Relaxed structures from a DFT study of these cases:
- pseudomorphic Pt on Al(111)
- Pt (Fm-3m)

They can include metastable forms and reference structures, such as a clean host or a free molecule. Learned potentials proposed many of the starting structures, and made any amorphous part.

Whole layers (Al8Pt), relaxed in r2SCAN+rVV10 with the first 2 atoms held:
9
Lattice="2.821 0 0 1.4105 2.4431 0 0 0 38.1" pbc="T T F"
Al 1.41 0.814 2
Al 2.821 1.629 4.303
Al 0 0 6.601
Al 1.41 0.814 8.903
Al 2.821 1.629 11.201
Al 0 0 13.5
Al 1.411 0.814 15.797
Al 2.821 1.629 18.05
Pt 1.41 2.443 19.961

Whole layers (Al8Pt), relaxed in r2SCAN+rVV10 with the first 2 atoms held:
9
Lattice="2.821 0 0 1.4105 2.4431 0 0 0 38.1" pbc="T T F"
Al 1.41 0.814 2
Al 2.821 1.629 4.303
Al 0 0 6.601
Al 1.41 0.815 8.905
Al 2.821 1.629 11.202
Al 0 0 13.502
Al 1.411 0.814 15.794
Al 2.821 1.629 18.061
Pt 1.41 0.814 19.976

Whole layers (Al8Pt), relaxed in PBEsol with the first 2 atoms held:
9
Lattice="2.8386 0 0 1.4193 2.4583 0 0 0 38.337" pbc="T T F"
Al 1.419 0.819 2.012
Al 2.839 1.639 4.33
Al 0 0 6.638
Al 1.419 0.82 8.954
Al 2.838 1.639 11.267
Al 2.838 0 13.578
Al 1.419 0.82 15.884
Al 2.838 1.639 18.144
Pt 2.838 0 20.047

Whole layers (Al8Pt), relaxed in rev-vdW-DF2 with the first 2 atoms held:
9
Lattice="2.8594 0 0 1.4297 2.4763 0 0 0 38.6185" pbc="T T F"
Al 1.43 0.826 2.027
Al 2.859 1.651 4.362
Al 0 0 6.681
Al 1.43 0.826 9.009
Al 2.859 1.651 11.336
Al 0 0 13.66
Al 1.43 0.826 15.976
Al 2.859 1.651 18.239
Pt 0 0 20.142

Whole layers (Al8Pt), relaxed in RPBE with the first 2 atoms held:
9
Lattice="2.8748 0 0 1.4374 2.4897 0 0 0 38.8269" pbc="T T F"
Al 1.437 0.83 2.038
Al 2.875 1.66 4.385
Al 0 0 6.72
Al 1.437 0.83 9.062
Al 2.875 1.66 11.403
Al 0 0 13.742
Al 1.437 0.83 16.074
Al 2.875 1.659 18.36
Pt 1.437 2.489 20.288

Whole layers (Al8Pt2), relaxed in r2SCAN+rVV10 with the first 2 atoms held:
10
Lattice="2.821 0 0 1.4105 2.4431 0 0 0 38.1" pbc="T T F"
Al 1.41 0.814 2
Al 2.821 1.629 4.303
Al 0 0 6.6
Al 1.411 0.815 8.908
Al 2.821 1.63 11.212
Al 2.821 0.001 13.521
Al 1.411 0.816 15.813
Al 2.821 1.631 18.083
Pt 2.821 0.002 19.987
Pt 1.41 0.817 22.35

Whole layers (Al8Pt2), relaxed in r2SCAN+rVV10 with the first 2 atoms held:
10
Lattice="2.821 0 0 1.4105 2.4431 0 0 0 38.1" pbc="T T F"
Al 1.41 0.814 2
Al 2.821 1.629 4.303
Al 2.821 0.002 6.6
Al 1.411 0.818 8.908
Al 2.821 1.634 11.212
Al 2.821 0.006 13.522
Al 1.41 0.822 15.813
Al 2.821 1.638 18.083
Pt 2.821 0.009 19.987
Pt 2.821 1.639 22.354

Whole layers (Al8Pt2), relaxed in PBEsol with the first 2 atoms held:
10
Lattice="2.8386 0 0 1.4193 2.4583 0 0 0 38.337" pbc="T T F"
Al 1.419 0.819 2.012
Al 2.839 1.639 4.33
Al 1.418 2.456 6.636
Al 1.417 0.814 8.955
Al 2.836 1.631 11.272
Al 1.416 2.447 13.593
Al 1.415 0.806 15.89
Al 2.834 1.624 18.166
Pt 1.414 2.442 20.067
Pt 1.414 0.803 22.393

Whole layers (Al8Pt2), relaxed in rev-vdW-DF2 with the first 2 atoms held:
10
Lattice="2.8594 0 0 1.4297 2.4763 0 0 0 38.6185" pbc="T T F"
Al 1.43 0.826 2.027
Al 2.859 1.651 4.362
Al 0 0 6.68
Al 1.43 0.825 9.013
Al 2.859 1.651 11.346
Al 1.43 2.476 13.683
Al 1.43 0.825 15.989
Al 2.859 1.651 18.266
Pt 0 0 20.165
Pt 1.43 0.826 22.527

Whole layers (Al8Pt2), relaxed in RPBE with the first 2 atoms held:
10
Lattice="2.8748 0 0 1.4374 2.4897 0 0 0 38.8269" pbc="T T F"
Al 1.437 0.83 2.038
Al 2.875 1.66 4.385
Al 0 0 6.719
Al 1.437 0.83 9.067
Al 2.875 1.66 11.413
Al 2.875 0.001 13.764
Al 1.437 0.831 16.089
Al 2.875 1.661 18.39
Pt 2.875 0.001 20.311
Pt 1.437 0.831 22.71

Whole layers (Al8Pt3, net moment 0.4 μB), relaxed in r2SCAN+rVV10 with the first 2 atoms held:
11
Lattice="2.821 0 0 1.4105 2.4431 0 0 0 38.1" pbc="T T F"
Al 1.41 0.814 2
Al 2.821 1.629 4.303
Al 1.411 2.441 6.603
Al 1.411 0.81 8.911
Al 2.821 1.623 11.214
Al 1.411 2.435 13.521
Al 1.411 0.805 15.819
Al 2.821 1.617 18.083
Pt 1.41 2.431 20.02
Pt 1.41 0.8 22.351
Pt 2.821 1.614 24.614

Whole layers (Al8Pt3), relaxed in r2SCAN+rVV10 with the first 2 atoms held:
11
Lattice="2.821 0 0 1.4105 2.4431 0 0 0 38.1" pbc="T T F"
Al 1.41 0.814 2
Al 2.821 1.629 4.303
Al 1.411 2.441 6.603
Al 1.41 0.811 8.911
Al 2.821 1.624 11.215
Al 1.411 2.437 13.522
Al 1.41 0.806 15.819
Al 2.821 1.619 18.083
Pt 1.41 2.433 20.015
Pt 1.41 0.804 22.358
Pt 1.41 2.433 24.645

Whole layers (Al8Pt3), relaxed in PBEsol with the first 2 atoms held:
11
Lattice="2.8386 0 0 1.4193 2.4583 0 0 0 38.337" pbc="T T F"
Al 1.419 0.819 2.012
Al 2.839 1.639 4.33
Al 0 0 6.64
Al 1.419 0.82 8.96
Al 2.839 1.64 11.276
Al 2.839 0.001 13.597
Al 1.419 0.821 15.903
Al 2.839 1.641 18.173
Pt 2.839 0.003 20.104
Pt 1.419 0.822 22.409
Pt 2.839 1.641 24.634

Whole layers (Al8Pt3), relaxed in rev-vdW-DF2 with the first 2 atoms held:
11
Lattice="2.8594 0 0 1.4297 2.4763 0 0 0 38.6185" pbc="T T F"
Al 1.43 0.826 2.027
Al 2.859 1.651 4.362
Al 0 0 6.685
Al 1.43 0.826 9.017
Al 2.859 1.652 11.35
Al 2.859 0.001 13.685
Al 1.43 0.827 16.001
Al 2.859 1.652 18.275
Pt 2.859 0.002 20.204
Pt 1.43 0.827 22.54
Pt 2.859 1.652 24.797

Whole layers (Al8Pt3), relaxed in RPBE with the first 2 atoms held:
11
Lattice="2.8748 0 0 1.4374 2.4897 0 0 0 38.8269" pbc="T T F"
Al 1.437 0.83 2.038
Al 2.875 1.66 4.385
Al 0 0 6.722
Al 1.437 0.83 9.069
Al 2.875 1.66 11.414
Al 2.875 0.001 13.762
Al 1.437 0.83 16.095
Al 2.875 1.66 18.391
Pt 2.875 0.001 20.342
Pt 1.437 0.83 22.714
Pt 2.875 1.66 25.006

Whole layers (Al8Pt), relaxed in r2SCAN+rVV10 with the first 2 atoms held:
9
Lattice="2.821 0 0 1.4105 2.4431 0 0 0 38.1" pbc="T T F"
Al 1.41 0.814 2
Al 2.821 1.629 4.303
Al 1.411 2.442 6.6
Al 1.41 0.813 8.912
Al 2.821 1.626 11.217
Al 1.411 2.44 13.519
Al 1.411 0.81 15.784
Pt 2.821 1.625 17.827
Al 1.41 2.439 19.925

Whole layers (Al8Pt), relaxed in r2SCAN+rVV10 with the first 2 atoms held:
9
Lattice="2.821 0 0 1.4105 2.4431 0 0 0 38.1" pbc="T T F"
Al 1.41 0.814 2
Al 2.821 1.629 4.303
Al 1.411 2.443 6.602
Al 1.411 0.813 8.912
Al 2.821 1.627 11.223
Al 1.411 2.441 13.523
Al 1.411 0.813 15.793
Pt 2.821 1.627 17.833
Al 1.41 0.813 19.927

Whole layers (Al8Pt), relaxed in PBEsol with the first 2 atoms held:
9
Lattice="2.8386 0 0 1.4193 2.4583 0 0 0 38.337" pbc="T T F"
Al 1.419 0.819 2.012
Al 2.839 1.639 4.33
Al 0 0 6.634
Al 1.419 0.819 8.955
Al 2.839 1.639 11.27
Al 0 0 13.578
Al 1.419 0.82 15.848
Pt 2.838 1.64 17.882
Al 2.839 0.001 19.969

Whole layers (Al8Pt), relaxed in rev-vdW-DF2 with the first 2 atoms held:
9
Lattice="2.8594 0 0 1.4297 2.4763 0 0 0 38.6185" pbc="T T F"
Al 1.43 0.826 2.027
Al 2.859 1.651 4.362
Al 1.43 2.473 6.676
Al 1.43 0.82 9.01
Al 2.859 1.642 11.339
Al 1.43 2.464 13.654
Al 1.43 0.811 15.926
Pt 2.859 1.636 17.967
Al 1.43 2.462 20.07

Whole layers (Al8Pt), relaxed in RPBE with the first 2 atoms held:
9
Lattice="2.8748 0 0 1.4374 2.4897 0 0 0 38.8269" pbc="T T F"
Al 1.437 0.83 2.038
Al 2.875 1.66 4.385
Al 0 0 6.713
Al 1.437 0.83 9.059
Al 2.875 1.661 11.4
Al 2.875 0.001 13.731
Al 1.437 0.831 16.023
Pt 2.875 1.661 18.087
Al 2.875 0.001 20.212
